Relaxed point defects in ZnSiAl2P4 (I-42m)

Each is one defect in a periodic cell, named by the atoms that it adds and removes. Nearby atoms may have rearranged, and its site needn't be the most stable one. Unless it was free, the lattice is the bulk crystal's, which may come from another functional.

One P vacancy (Al12P23Si6Zn6, charge +3), loosely relaxed in r2SCAN:
47
Lattice="2.7163 -8.1488 -5.3541 2.7163 8.1488 -5.3541 8.1488 -2.7163 5.3541" pbc="T T T"
Al 5.44 -2.722 -8.095
Al 8.412 -0.333 -7.697
Al 5.105 2.977 -7.709
P 4.1 -4.114 -6.687
P 4.107 1.228 -6.659
P 6.674 -1.342 -6.633
Si 5.739 -5.134 -5.692
Zn 2.734 -2.653 -5.361
Zn 8.184 -2.722 -5.361
Si 5.44 0.01 -5.312
Si 10.872 -0.012 -5.319
Zn 8.149 2.716 -5.309
Si 5.425 5.442 -5.326
P 4.13 4.114 -4.069
P 6.719 -4.153 -4.016
P 12.124 -4.162 -4.035
P 4.115 -1.284 -4.049
P 9.553 -1.303 -4.045
P 6.758 1.298 -4.047
Al 8.189 -5.473 -2.699
Al 5.404 -2.678 -2.692
Al 10.82 -2.74 -2.695
Al 2.692 0.025 -2.717
Al 8.151 -0.005 -2.666
Al 5.472 2.731 -2.715
P 9.466 -9.415 -1.307
P 6.864 -6.816 -1.264
P 4.049 -3.998 -1.265
P 9.435 -4.036 -1.317
P 1.445 -1.399 -1.306
P 6.839 -1.424 -1.321
P 4.053 1.382 -1.323
P 9.466 1.421 -1.326
P 6.848 4.019 -1.316
Zn 10.596 5.165 -0.256
Si 8.139 -2.723 -0.027
Zn 5.496 -0.001 0.001
Zn 10.85 0.005 -0.023
Si 8.139 2.691 -0.026
P 9.482 -6.816 1.271
P 6.848 -4.01 1.295
P 4.043 -1.388 1.277
P 9.459 -1.418 1.258
P 6.859 1.395 1.288
Al 8.169 -0.031 2.62
Al 8.146 -5.408 2.662
Al 5.451 -2.72 2.67

One P vacancy (Al12P23Si6Zn6, charge -3), loosely relaxed in r2SCAN:
47
Lattice="2.7163 -8.1488 -5.3541 2.7163 8.1488 -5.3541 8.1488 -2.7163 5.3541" pbc="T T T"
Zn 5.615 0.05 -10.417
Al 5.649 2.447 -8.003
Al 5.433 -2.747 -7.938
P 6.748 -1.143 -6.817
P 4.214 -4.273 -6.55
P 4.075 1.298 -6.62
Zn 8.111 -2.599 -5.444
Si 5.425 -0.037 -5.391
Zn 2.763 -2.813 -5.317
Zn 2.707 2.734 -5.328
Si 5.519 -5.695 -5.166
P 6.817 -4.103 -4.1
P 9.579 -1.286 -4.08
P 6.761 1.285 -4.091
P 12.14 -4.2 -4.017
P 4.151 -1.339 -4.033
P 4.136 4.163 -4.05
Al 4.717 -7.496 -3.348
Al 8.137 -5.44 -2.658
Al 5.455 -2.792 -2.682
Al 10.863 -2.732 -2.684
Al 2.755 -0.024 -2.653
Al 8.154 -0.012 -2.696
Al 5.47 2.721 -2.735
P 6.765 -6.891 -1.438
P 4.12 1.407 -1.37
P 9.491 -4.058 -1.271
P 3.996 -4.018 -1.285
P 6.873 -1.455 -1.308
P 1.395 -1.4 -1.306
P 9.445 1.421 -1.311
P 6.841 4.043 -1.327
P 9.502 -9.496 -1.228
Si 8.145 -8.098 -0.068
Zn 5.483 -5.448 -0.062
Si 8.175 -2.745 0.015
Si 2.744 -2.648 0.004
Zn 5.41 -0.062 -0.005
Si 8.12 2.708 0.013
P 6.842 -4.009 1.325
P 9.468 -1.43 1.334
P 6.839 1.367 1.318
P 9.536 -6.959 1.364
P 3.854 -1.23 1.362
Al 8.21 -5.463 2.664
Al 5.385 -2.603 2.669
Al 8.172 -0.024 2.743

One P vacancy (Al12P23Si6Zn6, charge +1), relaxed in r2SCAN:
47
Lattice="2.7163 -8.1488 -5.3541 2.7163 8.1488 -5.3541 8.1488 -2.7163 5.3541" pbc="T T T"
Al 5.451 -2.773 -7.984
Al 5.392 2.794 -7.991
P 6.738 -1.251 -6.705
P 4.153 1.294 -6.698
P 4.154 -4.19 -6.589
Zn 2.755 -2.697 -5.393
Zn 8.154 -2.702 -5.394
Si 5.445 0.015 -5.351
Zn 2.728 2.724 -5.371
Si 5.422 5.418 -5.35
Zn 8.15 2.722 -5.331
Si 5.367 -5.54 -5.18
P 6.736 -4.122 -4.063
P 4.141 -1.291 -4.058
P 9.558 -1.295 -4.07
P 12.151 -4.195 -3.994
P 6.736 1.314 -4.035
P 4.134 4.114 -4.048
Al 5.465 -8.117 -2.704
Al 8.171 -5.392 -2.693
Al 5.469 -2.692 -2.692
Al 10.856 -2.708 -2.698
Al 2.747 0.026 -2.676
Al 8.156 0.007 -2.682
Al 5.413 2.706 -2.643
P 9.46 -9.432 -1.317
P 6.846 -6.803 -1.328
P 4.057 -4.007 -1.316
P 9.473 -4.002 -1.307
P 1.436 -1.417 -1.319
P 6.866 -1.403 -1.306
P 9.469 1.418 -1.316
P 6.852 4.014 -1.306
P 3.994 1.416 -1.246
Zn 10.633 5.187 -0.197
Si 8.135 -8.152 -0.02
Si 8.168 -2.704 -0.007
Zn 5.455 0.008 -0.027
Si 8.139 2.689 -0.007
P 9.482 -6.84 1.249
P 6.853 -4.002 1.296
P 4.014 -1.39 1.269
P 9.478 -1.409 1.298
P 6.847 1.405 1.312
Al 8.156 -5.436 2.658
Al 5.422 -2.712 2.671
Al 8.191 0.014 2.674

One P vacancy (Al12P23Si6Zn6, charge -1), loosely relaxed in r2SCAN:
47
Lattice="2.7163 -8.1488 -5.3541 2.7163 8.1488 -5.3541 8.1488 -2.7163 5.3541" pbc="T T T"
Al 5.465 -2.717 -7.998
Al 5.739 2.379 -7.948
P 4.181 -4.149 -6.677
P 6.752 -1.266 -6.661
P 4.116 1.289 -6.605
Zn 2.742 -2.799 -5.352
Si 5.347 -5.647 -5.332
Zn 8.109 -2.727 -5.342
Si 5.414 -0.047 -5.329
Zn 2.728 2.738 -5.34
P 6.7 -4.194 -4.091
P 6.764 1.28 -4.061
P 4.151 4.165 -4.062
P 12.169 -4.128 -4.02
P 4.127 -1.354 -4.032
P 9.563 -1.313 -4.043
Al 5.05 -7.727 -2.708
Al 8.135 -5.413 -2.692
Al 5.46 -2.774 -2.686
Al 2.775 0.028 -2.699
Al 8.153 -0.008 -2.667
Al 5.479 2.732 -2.726
Al 10.862 -2.707 -2.643
P 4.09 1.445 -1.39
P 9.455 -9.393 -1.338
P 6.836 -6.821 -1.317
P 4.034 -4.013 -1.279
P 9.467 -4.047 -1.282
P 1.448 -1.397 -1.34
P 6.846 -1.435 -1.299
P 9.474 1.428 -1.314
P 6.853 4.061 -1.326
Zn 10.666 5.251 -0.234
Si 8.154 -8.137 0.015
Zn 5.466 -5.413 0.021
Si 2.737 -2.664 0.012
Si 8.163 -2.722 0.002
Zn 5.406 0.012 -0.032
Si 8.151 2.74 -0.029
P 6.856 -3.991 1.343
P 9.464 -1.408 1.303
P 3.865 -1.215 1.346
P 6.848 1.435 1.274
P 9.599 -7.012 1.364
Al 8.224 -5.488 2.642
Al 5.363 -2.608 2.644
Al 8.189 0.057 2.651

One P vacancy (Al12P23Si6Zn6, charge +2, atomic moments summing to 0.4 μB), relaxed in r2SCAN:
47
Lattice="2.7163 -8.1488 -5.3541 2.7163 8.1488 -5.3541 8.1488 -2.7163 5.3541" pbc="T T T"
Al 5.433 -2.749 -8.055
Al 8.371 -0.265 -7.78
Al 5.17 2.937 -7.782
P 4.118 -4.13 -6.675
P 4.114 1.246 -6.663
P 6.692 -1.325 -6.649
Si 5.496 -5.374 -5.437
Zn 2.753 -2.677 -5.391
Zn 8.176 -2.725 -5.357
Si 5.445 0.01 -5.32
Si 10.87 -0.008 -5.336
Zn 8.151 2.717 -5.327
Si 5.422 5.436 -5.335
P 6.731 -4.136 -4.054
P 4.125 -1.291 -4.054
P 9.56 -1.296 -4.054
P 4.137 4.12 -4.058
P 12.144 -4.162 -4.028
P 6.758 1.306 -4.047
Al 8.175 -5.429 -2.713
Al 5.441 -2.694 -2.707
Al 10.831 -2.733 -2.699
Al 2.727 0.03 -2.698
Al 8.156 0.001 -2.672
Al 5.452 2.72 -2.688
P 9.467 -9.414 -1.314
P 6.87 -6.81 -1.29
P 4.054 -3.993 -1.286
P 9.447 -4.025 -1.314
P 1.445 -1.4 -1.313
P 6.847 -1.417 -1.321
P 4.039 1.412 -1.317
P 9.468 1.422 -1.319
P 6.853 4.024 -1.316
Zn 10.625 5.195 -0.232
Si 8.152 -2.711 -0.024
Zn 5.471 0.019 -0.038
Zn 10.857 0.011 -0.006
Si 8.14 2.699 -0.021
P 9.479 -6.812 1.261
P 6.852 -4.008 1.287
P 4.051 -1.395 1.264
P 9.462 -1.416 1.28
P 6.848 1.404 1.285
Al 8.173 0.004 2.638
Al 8.147 -5.411 2.664
Al 5.452 -2.721 2.671

One P vacancy (Al12P23Si6Zn6, charge -2, atomic moments summing to 0.4 μB), loosely relaxed in r2SCAN:
47
Lattice="2.7163 -8.1488 -5.3541 2.7163 8.1488 -5.3541 8.1488 -2.7163 5.3541" pbc="T T T"
Zn 5.519 0.075 -10.408
Al 5.545 2.401 -8.099
Al 5.447 -2.766 -7.925
P 6.754 -1.148 -6.806
P 4.066 1.29 -6.62
P 4.235 -4.288 -6.523
Zn 8.127 -2.6 -5.453
Si 5.427 -0.028 -5.384
Zn 2.773 -2.816 -5.315
Zn 2.701 2.729 -5.323
Si 5.597 -5.689 -5.164
P 6.838 -4.083 -4.091
P 9.568 -1.287 -4.077
P 6.767 1.292 -4.092
P 4.134 4.149 -4.053
P 12.149 -4.199 -3.986
P 4.155 -1.341 -4.036
Al 4.89 -7.548 -3.265
Al 8.155 -5.42 -2.664
Al 5.456 -2.786 -2.683
Al 10.846 -2.735 -2.671
Al 2.764 -0.016 -2.654
Al 8.149 -0.008 -2.692
Al 5.483 2.725 -2.737
P 6.74 -6.854 -1.463
P 3.963 -4.061 -1.362
P 4.15 1.394 -1.372
P 9.491 -4.06 -1.256
P 6.874 -1.457 -1.306
P 1.388 -1.359 -1.266
P 9.446 1.42 -1.303
P 6.854 4.043 -1.323
P 9.489 -9.472 -1.23
Si 8.104 -8.103 -0.079
Zn 5.45 -5.427 -0.07
Si 2.726 -2.685 -0.021
Si 8.169 -2.745 0.02
Zn 5.441 -0.058 0.001
Si 8.133 2.713 0.014
P 9.484 -6.938 1.332
P 6.817 -4.004 1.32
P 9.464 -1.433 1.339
P 3.864 -1.265 1.326
P 6.857 1.378 1.331
Al 8.181 -5.433 2.684
Al 5.383 -2.61 2.672
Al 8.192 -0.013 2.749

One Zn vacancy (Al12P24Si6Zn5, charge -2), loosely relaxed in r2SCAN:
47
Lattice="2.7163 -8.1488 -5.3541 2.7163 8.1488 -5.3541 8.1488 -2.7163 5.3541" pbc="T T T"
Al 5.393 -2.688 -8.077
P 4.142 -4.132 -6.671
P 6.738 -1.294 -6.681
P 4.128 1.297 -6.678
Zn 2.721 -2.733 -5.352
Zn 8.162 -2.701 -5.37
Si 5.432 -0.003 -5.37
Si 5.416 -5.448 -5.326
Zn 2.72 2.708 -5.347
P 4.089 -6.779 -4.144
P 6.756 -4.118 -4.061
P 12.201 -4.096 -4.119
P 9.565 -1.288 -4.054
P 4.138 4.132 -4.054
P 4.131 -1.298 -4.044
P 6.737 1.296 -4.045
Al 5.401 -8.106 -2.739
Al 2.76 -5.474 -2.735
Al 8.143 -5.436 -2.674
Al 10.894 -2.754 -2.73
Al 5.437 -2.73 -2.682
Al 8.159 0 -2.67
Al 5.43 2.718 -2.675
Al 2.691 -0.041 -2.629
P 6.821 -6.839 -1.311
P 4.033 -4.045 -1.314
P 9.459 -4.012 -1.31
P 6.845 -1.42 -1.301
P 4.021 1.418 -1.302
P 9.45 1.42 -1.295
P 6.855 4.008 -1.307
P 9.485 -9.483 -1.223
P 1.395 -1.388 -1.237
Si 8.163 -8.154 -0.045
Zn 5.448 -5.422 0.012
Si 2.711 -2.712 -0.046
Si 8.155 -2.721 0.01
Zn 5.412 -0.011 0.02
Si 8.158 2.726 0.047
P 9.444 -6.848 1.312
P 6.854 -4.013 1.329
P 4.016 -1.44 1.317
P 9.454 -1.421 1.327
P 6.835 1.395 1.316
Al 8.198 -5.407 2.723
Al 5.466 -2.671 2.727
Al 8.105 -0.035 2.729

One Zn vacancy (Al12P24Si6Zn5, charge -1, atomic moments summing to 0.5 μB), loosely relaxed in r2SCAN:
47
Lattice="2.7163 -8.1488 -5.3541 2.7163 8.1488 -5.3541 8.1488 -2.7163 5.3541" pbc="T T T"
Al 5.422 -2.671 -8.107
P 4.152 -4.093 -6.683
P 6.731 -1.29 -6.686
P 4.126 1.295 -6.683
Si 5.441 -5.416 -5.355
Zn 8.156 -2.704 -5.381
Si 5.424 -0.002 -5.369
Zn 2.721 2.7 -5.351
Zn 2.723 -2.716 -5.349
Si 10.847 0.02 -5.349
P 4.092 -6.732 -4.168
P 12.176 -4.091 -4.153
P 6.761 -4.115 -4.054
P 9.54 -1.293 -4.05
P 6.739 1.294 -4.057
P 4.141 4.122 -4.061
P 4.127 -1.296 -4.039
Al 5.392 -8.131 -2.756
Al 2.737 -5.456 -2.727
Al 8.155 -5.432 -2.674
Al 5.437 -2.723 -2.683
Al 10.883 -2.737 -2.732
Al 8.139 -0.004 -2.667
Al 5.426 2.702 -2.688
Al 2.695 -0.041 -2.613
Al 8.179 5.421 -2.615
P 6.825 -6.849 -1.337
P 4.044 -4.05 -1.321
P 9.464 -4.012 -1.311
P 6.839 -1.423 -1.292
P 4.03 1.418 -1.298
P 9.448 1.401 -1.299
P 6.835 3.983 -1.299
P 9.459 -9.447 -1.212
P 1.394 -1.382 -1.195
Zn 5.451 -5.43 0.012
Si 2.724 -2.731 -0.035
Si 8.159 -2.717 0.009
Zn 5.413 -0.017 0.022
Si 8.151 2.692 0.028
P 9.442 -6.826 1.318
P 6.868 -4.022 1.329
P 4.031 -1.451 1.326
P 9.467 -1.431 1.331
P 6.838 1.373 1.335
Al 8.194 -5.403 2.748
Al 8.163 -0.029 2.731

One Al vacancy (Al11P24Si6Zn6, charge -3), relaxed in r2SCAN:
47
Lattice="2.7163 -8.1488 -5.3541 2.7163 8.1488 -5.3541 8.1488 -2.7163 5.3541" pbc="T T T"
Al 5.439 -2.724 -8.038
P 6.726 -1.293 -6.666
P 4.24 1.355 -6.731
P 4.156 -4.144 -6.644
Si 5.344 0.003 -5.394
Zn 2.794 2.656 -5.413
Zn 2.786 -8.075 -5.311
Si 5.416 -5.519 -5.318
Zn 8.141 -2.694 -5.339
P 6.721 -4.126 -4.055
P 6.728 1.273 -4.074
P 4.152 4.146 -4.069
P 4.066 -6.617 -3.988
P 12.171 -4.107 -4.045
P 4.137 -1.356 -4.03
P 9.588 -1.301 -4.047
Al 5.359 -8.072 -2.743
Al 8.114 -5.432 -2.672
Al 2.723 -0.034 -2.684
Al 8.153 -0.004 -2.693
Al 5.455 2.714 -2.715
Al 5.367 -2.792 -2.598
Al 10.924 -2.665 -2.601
P 3.902 -4.094 -1.377
P 9.428 -9.419 -1.279
P 6.796 -6.837 -1.32
P 9.449 -4.026 -1.316
P 1.408 -1.421 -1.302
P 6.854 -1.424 -1.311
P 4.048 1.413 -1.342
P 9.466 1.413 -1.314
P 6.856 4.027 -1.307
Zn 5.36 -5.366 -0.053
Si 2.796 -2.736 -0.055
Si 8.155 -8.045 0.039
Si 8.151 -2.728 0.002
Zn 5.429 -0.012 0.002
Si 8.171 2.718 -0.003
Zn 10.8 -5.505 0.065
P 6.841 -4.013 1.318
P 3.999 -1.386 1.332
P 9.455 -1.408 1.309
P 6.854 1.418 1.311
P 9.494 -6.945 1.388
Al 8.201 -5.478 2.613
Al 5.44 -2.679 2.675
Al 8.156 -0.002 2.704

One Al vacancy (Al11P24Si6Zn6, charge -2, atomic moments summing to 0.5 μB), loosely relaxed in r2SCAN:
47
Lattice="2.7163 -8.1488 -5.3541 2.7163 8.1488 -5.3541 8.1488 -2.7163 5.3541" pbc="T T T"
Al 5.458 -2.71 -8.042
P 4.255 1.37 -6.76
P 4.151 -4.13 -6.679
P 6.733 -1.288 -6.65
Si 5.357 0.023 -5.392
Zn 2.8 2.647 -5.409
Zn 2.732 -8.111 -5.325
Si 5.415 -5.464 -5.34
Zn 2.721 -2.749 -5.319
Zn 8.142 -2.707 -5.34
P 6.726 1.28 -4.057
P 4.147 4.14 -4.062
P 4.049 -6.642 -4.036
P 6.726 -4.126 -4.042
P 12.167 -4.124 -4.037
P 4.142 -1.319 -4.025
P 9.569 -1.311 -4.033
Al 5.361 -8.072 -2.691
Al 8.135 -5.426 -2.671
Al 2.717 -0.022 -2.674
Al 8.141 -0.006 -2.678
Al 5.439 2.713 -2.7
Al 10.913 2.663 -2.675
Al 5.366 -2.782 -2.603
Al 10.927 -2.672 -2.602
P 3.877 -4.085 -1.396
P 9.443 -9.437 -1.313
P 6.825 -6.823 -1.297
P 9.459 -4.024 -1.301
P 1.412 -1.413 -1.286
P 6.841 -1.434 -1.304
P 4.032 1.412 -1.317
P 9.458 1.398 -1.294
P 6.846 4.017 -1.308
Zn 5.345 -5.374 -0.053
Si 8.154 -8.12 0.023
Si 2.782 -2.735 -0.032
Si 8.149 -2.731 0.007
Zn 5.436 -0.005 0.004
Si 8.162 2.722 -0.001
P 9.516 -6.906 1.321
P 6.842 -4.042 1.307
P 4.002 -1.372 1.33
P 9.464 -1.419 1.3
P 6.851 1.422 1.308
Al 5.427 -2.701 2.675
Al 8.162 -0.002 2.674

One Si vacancy (Al12P24Si5Zn6, charge -4), loosely relaxed in r2SCAN:
47
Lattice="2.7163 -8.1488 -5.3541 2.7163 8.1488 -5.3541 8.1488 -2.7163 5.3541" pbc="T T T"
Zn 5.421 -0.005 -10.667
Al 5.565 -2.671 -7.995
Al 8.089 -0.107 -8.003
Al 5.32 2.661 -7.988
P 4.151 -4.112 -6.669
P 6.676 -1.233 -6.627
P 4.187 1.232 -6.628
Zn 8.08 -2.651 -5.458
Zn 2.801 2.66 -5.45
Si 5.433 -5.442 -5.359
Si 10.833 0.017 -5.354
Si 5.439 5.395 -5.359
Zn 2.779 -2.634 -5.273
Zn 8.07 2.629 -5.241
P 6.721 -4.113 -4.052
P 9.516 -1.284 -4.076
P 4.204 -1.228 -4.093
P 6.648 1.199 -4.093
P 4.153 4.094 -4.052
P 4.127 -6.73 -4.034
P 12.164 -4.13 -3.998
Al 8.129 -5.406 -2.669
Al 5.313 -2.679 -2.72
Al 10.902 -2.577 -2.655
Al 2.776 -0.109 -2.72
Al 8.097 0.105 -2.725
Al 5.545 2.651 -2.729
Al 10.863 2.709 -2.676
P 9.454 -9.432 -1.308
P 6.824 -6.855 -1.33
P 4.012 -4.063 -1.299
P 9.469 -3.987 -1.328
P 1.397 -1.418 -1.281
P 6.852 -1.423 -1.342
P 4.019 1.417 -1.329
P 9.465 1.417 -1.273
P 6.853 4.029 -1.283
Si 8.159 -2.7 -0.017
Zn 5.451 -0.001 -0.039
Si 8.175 2.742 0.007
P 9.45 -6.822 1.271
P 6.855 -4.018 1.29
P 4.049 -1.42 1.281
P 9.479 -1.424 1.309
P 6.85 1.429 1.31
Al 5.439 -2.726 2.675
Al 8.185 0.006 2.67

One Si vacancy (Al12P24Si5Zn6, charge -3, atomic moments summing to 0.5 μB), loosely relaxed in r2SCAN:
47
Lattice="2.7163 -8.1488 -5.3541 2.7163 8.1488 -5.3541 8.1488 -2.7163 5.3541" pbc="T T T"
Zn 5.43 0.002 -10.686
Al 5.493 -2.696 -8.025
Al 8.116 -0.042 -8.032
Al 5.395 2.692 -8.022
P 4.13 -4.112 -6.665
P 6.66 -1.221 -6.7
P 4.2 1.226 -6.707
Si 5.447 -5.429 -5.383
Zn 8.056 -2.624 -5.394
Si 10.835 0.013 -5.36
Zn 2.818 2.626 -5.382
Si 5.436 5.396 -5.358
Zn 2.776 -2.651 -5.245
Zn 8.083 2.649 -5.226
P 4.143 -6.716 -4.065
P 9.522 -1.274 -4.056
P 4.206 -1.226 -4.101
P 6.657 1.215 -4.093
P 6.715 -4.111 -4.047
P 12.162 -4.135 -4.037
P 4.157 4.098 -4.036
Al 8.135 -5.407 -2.672
Al 5.318 -2.666 -2.717
Al 10.876 -2.659 -2.681
Al 2.783 -0.113 -2.713
Al 8.089 0.103 -2.711
Al 5.545 2.653 -2.717
Al 10.865 2.708 -2.666
Al 8.15 5.427 -2.672
P 9.454 -9.436 -1.307
P 6.825 -6.834 -1.318
P 4.032 -4.05 -1.29
P 9.466 -4.01 -1.307
P 1.402 -1.421 -1.279
P 6.851 -1.423 -1.332
P 4.027 1.414 -1.33
P 9.481 1.394 -1.265
P 6.831 4.046 -1.274
Si 8.157 -2.703 -0.011
Zn 5.442 -0.006 -0.031
Si 8.16 2.728 0
P 9.44 -6.838 1.288
P 6.858 -4.012 1.307
P 4.037 -1.423 1.289
P 9.479 -1.436 1.321
P 6.845 1.422 1.306
Al 8.177 0.003 2.669

One interstitial P atom (Al12P25Si6Zn6, charge +1), loosely relaxed in r2SCAN:
49
Lattice="2.7163 -8.1488 -5.3541 2.7163 8.1488 -5.3541 8.1488 -2.7163 5.3541" pbc="T T T"
Al 5.364 -2.691 -8.015
Al 8.119 0.002 -8.032
P 4.451 1.093 -6.841
P 4.063 -4.112 -6.668
P 6.804 -1.406 -6.659
Si 5.408 -5.412 -5.4
Si 5.523 -0.123 -5.371
Zn 8.146 -2.748 -5.308
Zn 13.527 -2.706 -5.326
Si 10.792 0.004 -5.328
Zn 3.753 2.667 -5.347
Zn 8.058 2.671 -5.345
P 4.148 -6.733 -4.108
P 6.67 -4.109 -4.055
P 4.054 -1.283 -4.102
P 6.686 1.255 -4.053
P 12.098 -4.062 -3.967
P 9.507 -1.284 -4.021
P 4.285 4.307 -3.944
Al 2.797 -5.407 -2.76
Al 5.327 -2.711 -2.72
Al 8.03 -0.064 -2.652
Al 2.665 0.059 -2.747
Al 5.484 2.728 -2.652
Al 8.093 5.461 -2.655
Al 8.033 -5.401 -2.642
Al 10.756 -2.633 -2.567
Al 10.831 2.685 -2.622
P 3.979 1.463 -1.379
P 9.39 -9.443 -1.262
P 6.777 -6.845 -1.278
P 3.993 -4.004 -1.298
P 9.342 -4.006 -1.259
P 1.373 -1.368 -1.321
P 6.683 -1.437 -1.304
P 9.165 1.514 -1.278
P 6.82 4.05 -1.263
P 9.793 -0.467 -0.559
Zn 10.774 -5.433 0.005
Si 7.904 -2.818 0.007
Si 2.768 -2.606 -0.024
Zn 5.374 0.072 -0.039
Si 8.034 2.821 0.135
P 9.399 -6.864 1.346
P 9.122 -1.427 1.302
P 4.048 -1.335 1.294
P 6.72 1.474 1.327
P 6.703 -4.115 1.38
Al 7.983 0.093 2.737

One interstitial P atom (Al12P25Si6Zn6, charge +3), loosely relaxed in r2SCAN:
49
Lattice="2.7163 -8.1488 -5.3541 2.7163 8.1488 -5.3541 8.1488 -2.7163 5.3541" pbc="T T T"
Al 5.375 2.753 -7.979
Al 5.518 -2.754 -7.93
Al 8.22 -0.045 -7.939
P 4.123 -4.106 -6.636
P 6.734 -1.273 -6.588
P 4.142 1.334 -6.61
Si 5.485 -5.397 -5.419
Zn 2.732 -2.659 -5.344
Zn 8.177 -2.704 -5.328
Si 5.431 0.037 -5.293
Zn 2.727 2.738 -5.323
Zn 8.158 2.754 -5.295
P 3.673 7.173 -4.486
P 6.725 -4.119 -4.053
P 9.575 -1.253 -4.059
P 4.176 -6.728 -4.031
P 12.232 -4.102 -4.048
P 4.115 -1.283 -4.012
P 6.766 1.326 -4.025
P 4.17 4.127 -4.043
Al 8.17 -5.376 -2.694
Al 5.466 -2.675 -2.68
Al 8.152 0.009 -2.663
Al 2.761 0.096 -2.663
Al 5.487 2.729 -2.659
Al 10.833 2.721 -2.675
Al 10.861 -2.599 -2.625
P 9.255 -9.161 -1.484
P 6.801 -6.72 -1.313
P 4.11 -4.056 -1.34
P 9.486 -3.995 -1.317
P 6.867 -1.396 -1.289
P 4.078 1.441 -1.288
P 9.488 1.409 -1.303
P 6.872 4.08 -1.312
P 1.517 -1.474 -1.246
Si 8.178 2.741 -0.102
Si 8.057 -7.986 0.012
Si 2.866 -2.823 0.011
Si 8.186 -2.684 -0.006
Zn 5.507 0.043 0.002
Zn 10.354 -10.204 0.09
P 9.475 -6.787 1.311
P 6.888 -3.978 1.316
P 4.069 -1.386 1.272
P 9.469 -1.387 1.327
P 6.906 1.527 1.283
Al 5.434 -2.709 2.635
Al 8.203 0.105 2.605

One interstitial P atom (Al12P25Si6Zn6, charge -1), loosely relaxed in r2SCAN:
49
Lattice="2.7163 -8.1488 -5.3541 2.7163 8.1488 -5.3541 8.1488 -2.7163 5.3541" pbc="T T T"
Zn 5.612 -0.154 -10.416
Al 5.398 -2.74 -8.019
P 4.077 -4.168 -6.676
P 6.722 -1.293 -6.678
P 4.142 1.309 -6.727
Si 5.419 -5.428 -5.38
Zn 8.142 -2.684 -5.366
Si 5.416 0.02 -5.386
Zn 7.955 2.837 -5.377
Si 10.601 0.272 -5.195
P 6.746 -4.136 -4.081
P 4.105 -1.289 -4.096
P 6.683 1.338 -4.051
P 4.1 4.163 -4.099
P 4.192 -6.711 -3.993
P 12.124 -4.151 -4.009
P 9.48 -1.251 -3.993
Al 5.496 -8.165 -2.652
Al 8.125 -5.494 -2.683
Al 2.694 -5.418 -2.728
Al 5.422 -2.709 -2.736
Al 10.832 -2.692 -2.694
Al 2.69 0.047 -2.737
Al 5.409 2.784 -2.693
Al 8.077 0.046 -2.649
P 8.6 -8.615 -1.709
P 3.954 -3.968 -1.38
P 9.424 -4.018 -1.361
P 9.431 1.488 -1.355
P 6.623 -6.648 -1.26
P 1.431 -1.387 -1.32
P 6.787 -1.397 -1.333
P 4.008 1.447 -1.341
P 6.856 4.102 -1.344
Si 2.703 -2.689 -0.064
Si 8.123 -2.711 -0.072
Zn 10.893 0.052 -0.128
Si 8.116 2.755 -0.051
Zn 10.825 -5.426 -0.045
Zn 5.393 0.019 -0.009
P 9.525 -1.385 1.121
P 6.788 -4.034 1.166
P 9.414 -6.76 1.345
P 4.007 -1.439 1.265
P 6.869 1.411 1.266
Al 5.516 -2.688 2.638
Al 8.187 -0.095 2.601
Al 8.099 -5.317 2.652
P 7.45 -1.977 3.765

One interstitial P atom (Al12P25Si6Zn6, charge -3), loosely relaxed in r2SCAN:
49
Lattice="2.7163 -8.1488 -5.3541 2.7163 8.1488 -5.3541 8.1488 -2.7163 5.3541" pbc="T T T"
Al 5.443 -2.761 -8.01
P 4.103 -4.193 -6.701
P 6.781 -1.28 -6.691
P 4.093 1.271 -6.713
Zn 8.165 -2.75 -5.366
Si 5.424 -0.011 -5.396
Si 5.404 -5.449 -5.346
Zn 7.887 2.972 -5.095
Zn 3.011 7.933 -5.113
P 6.761 -4.187 -4.051
P 4.115 -1.312 -4.085
P 9.593 -1.282 -4.133
P 4.083 4.102 -4.108
P 12.214 -4.192 -4.034
P 6.622 1.303 -3.989
P 4.269 -6.777 -3.938
Al 2.706 -5.481 -2.756
Al 10.832 -2.761 -2.76
Al 8.161 -0.001 -2.762
Al 5.433 -2.756 -2.714
Al 2.694 0.025 -2.714
Al 5.401 2.782 -2.661
Al 8.024 -5.655 -2.605
P 8.184 -8.093 -2.466
Al 5.7 -8.038 -2.541
P 9.405 -4.067 -1.377
P 3.958 -4.038 -1.368
P 1.401 -1.457 -1.395
P 6.851 -1.415 -1.364
P 9.489 1.443 -1.434
P 6.916 4.13 -1.423
P 4.001 1.44 -1.318
P 9.805 -9.731 -0.944
P 6.546 -6.533 -0.881
Si 8.183 -8.138 -0.204
Si 8.219 2.796 -0.153
Zn 10.863 -5.447 -0.073
Si 2.652 -2.76 -0.119
Si 8.138 -2.732 -0.054
Zn 5.438 0.009 0.015
Zn 10.808 -0.013 -0.049
P 9.465 -6.873 1.214
P 3.91 -1.484 1.19
P 6.964 1.539 1.163
P 9.397 -1.399 1.278
P 6.799 -3.862 1.35
Al 8.142 -5.415 2.519
Al 5.561 -2.404 2.746
Al 7.949 -0.095 2.719
